Relaxed point defects in BiNb3O16Na11K (Cm)

Each is one defect in a periodic cell, named by the atoms that it adds and removes. Nearby atoms may have rearranged, and its site needn't be the most stable one. Unless it was free, the lattice is the bulk crystal's, which may come from another functional.

One O vacancy (Bi4K4Na44Nb12O63), relaxed in r2SCAN:
127
Lattice="0 13.0667 0 9.3577 -6.5333 -6.6571 -18.6981 26.1334 -0.0772" pbc="T T T"
Na 3.527 4.873 -6.676
Na 3.527 8.193 -6.676
Na -5.842 17.965 -6.692
O -8.346 18.209 -6.72
O -8.346 20.991 -6.72
Na -5.842 21.235 -6.692
Nb 8.154 -4.751 -6.62
Nb 3.437 1.747 -6.625
Nb 8.154 4.751 -6.62
O 6.299 4.889 -6.565
O 6.299 8.178 -6.565
Nb -1.207 8.275 -6.619
Nb 3.437 11.319 -6.625
O 1.568 11.45 -6.586
O 1.568 14.684 -6.586
Nb -5.782 14.86 -6.626
Nb -1.207 17.859 -6.619
O -3.059 17.991 -6.582
O -3.059 21.209 -6.582
Nb -5.782 24.34 -6.626
O -7.659 24.526 -6.608
O -7.659 27.741 -6.608
Na -1.275 11.293 -6.542
O -3.691 11.567 -6.53
O -3.691 14.566 -6.53
Na -1.275 14.84 -6.542
O -0.918 6.533 -5.362
O -10.282 19.6 -5.389
O -5.574 13.067 -5.331
O 3.729 13.067 -5.348
O -10.375 22.652 -5.333
O -10.375 29.615 -5.333
O 3.599 2.98 -5.232
O -1.045 9.49 -5.21
O 3.599 10.086 -5.232
O -1.532 13.067 -5.212
O -5.746 16.114 -5.226
O -1.045 16.643 -5.21
O -5.746 23.087 -5.226
O -10.889 26.133 -5.188
O 3.173 6.533 -5.127
O -6.255 19.6 -5.121
Nb 5.939 0 -4.965
Nb 1.305 6.533 -4.97
Na 5.866 6.533 -4.964
Nb -3.435 13.067 -4.957
Na 1.142 13.067 -4.95
Na -8.114 16.221 -4.974
Nb -8.129 19.6 -4.979
Na -3.525 19.6 -4.966
Na -8.114 22.979 -4.974
Na -8.093 26.133 -5.01
Na 1.212 3.166 -4.903
Na 5.861 3.347 -4.938
Na -3.484 9.708 -4.91
Na 5.861 9.72 -4.938
Na 1.212 9.901 -4.903
Na -3.484 16.425 -4.91
O 1.164 5.11 -3.772
O 1.164 7.957 -3.772
O -8.285 18.176 -3.764
O -8.285 21.024 -3.764
O -12.892 24.709 -3.839
O -12.892 27.557 -3.839
O -3.512 11.65 -3.715
O -3.512 14.483 -3.715
Na -10.542 21.452 -3.48
Na -10.542 30.815 -3.48
Na 3.572 4.867 -3.354
Na 3.572 8.2 -3.354
Na -1.17 11.398 -3.377
Na -1.17 14.735 -3.377
Na -5.866 17.92 -3.412
Na -5.866 21.28 -3.412
Na -10.516 24.495 -3.445
Na -10.516 27.772 -3.445
Na 3.498 1.645 -3.316
Na -1.165 4.901 -3.319
Na -1.165 8.166 -3.319
Na -5.845 11.421 -3.348
Na 3.498 11.422 -3.316
Na -5.845 14.713 -3.348
O -12.819 21.165 -3.291
O -12.819 31.101 -3.291
O -8.225 14.583 -3.185
O -3.555 18.088 -3.169
O -3.555 21.112 -3.169
O -8.225 24.617 -3.185
O 1.134 1.516 -3.141
O 1.134 11.551 -3.141
Bi -12.715 19.6 -1.865
Bi -3.516 19.6 -1.759
Bi -8.18 26.133 -1.778
K 1.1 6.533 -1.664
Na -3.473 9.804 -1.669
O -6.142 13.067 -1.651
K -3.66 13.067 -1.658
Bi 1.171 13.067 -1.73
Na -8.14 16.31 -1.652
Na -3.473 16.329 -1.669
K -8.478 19.6 -1.668
Na -12.813 22.871 -1.701
Na -8.14 22.89 -1.652
O -15.487 26.133 -1.681
K -13.001 26.133 -1.74
Na -12.813 29.396 -1.701
Na 1.255 3.275 -1.606
O -1.461 6.533 -1.644
Na 1.255 9.792 -1.606
O -14.835 32.667 -1.468
O -1.078 2.962 -1.419
O -5.787 9.482 -1.414
O -1.078 10.104 -1.419
O -0.977 13.067 -1.387
O -10.45 16.051 -1.409
O -5.787 16.651 -1.414
O -5.702 19.6 -1.411
O -15.077 22.579 -1.44
O -10.45 23.149 -1.409
O -10.34 26.133 -1.427
O -15.077 29.688 -1.44
Na -1.135 4.904 -0.017
O -3.695 7.923 -0.034
Na -1.135 8.162 -0.017
O -8.348 11.677 -0.043
O -8.348 14.457 -0.043
O -3.695 18.211 -0.034
